Relaxed structures: MoSe2 on PtSTe

In the stack, the two sheets are strained by up to about 3% to share a cell.

The stack (Mo4Pt3S3Se8Te3), relaxed in r2SCAN+rVV10:
21
Lattice="6.5607 0 0 -3.2803 5.6817 0 0 0 23.6639" pbc="T T F"
S -1.091 1.894 7.014
S 2.186 3.789 7.014
S -1.094 5.68 7.015
Pt 0 0 8.213
Pt 3.281 1.894 8.206
Pt 0 3.788 8.212
Te 4.369 0.005 9.635
Te 1.101 1.894 9.631
Te 4.372 3.783 9.637
Se 0.303 2.065 13.341
Se 3.588 2.062 13.33
Se -1.327 4.908 13.334
Se 1.953 4.901 13.337
Mo 0.311 0.17 15.006
Mo 3.592 0.17 15.005
Mo -1.333 3.012 15.006
Mo 1.95 3.01 15.006
Se 0.31 2.064 16.676
Se 3.591 2.064 16.675
Se -1.329 4.906 16.675
Se 1.951 4.905 16.675
